Relaxed surfaces of CaIn2Se4 (R-3m)

Miller indices refer to the conventional cell with roughly a = 4.1 Å, c = 41.5 Å. A slab's termination, or an adsorbate's site, needn't be the most stable one. Unless it was free, the lattice is the bulk crystal's, which may come from another functional.

A (0001) slab (CaIn2Se4), relaxed in r2SCAN+rVV10:
7
Lattice="4.1757 0 0 -2.0878 3.6162 0 0 0 25.4273" pbc="T T F"
Se 0 0 7.507
In 2.088 1.205 8.661
Se 2.088 1.205 11.144
Ca 0 0 12.714
Se 0 2.411 14.283
In 0 2.411 16.766
Se 0 0 17.92
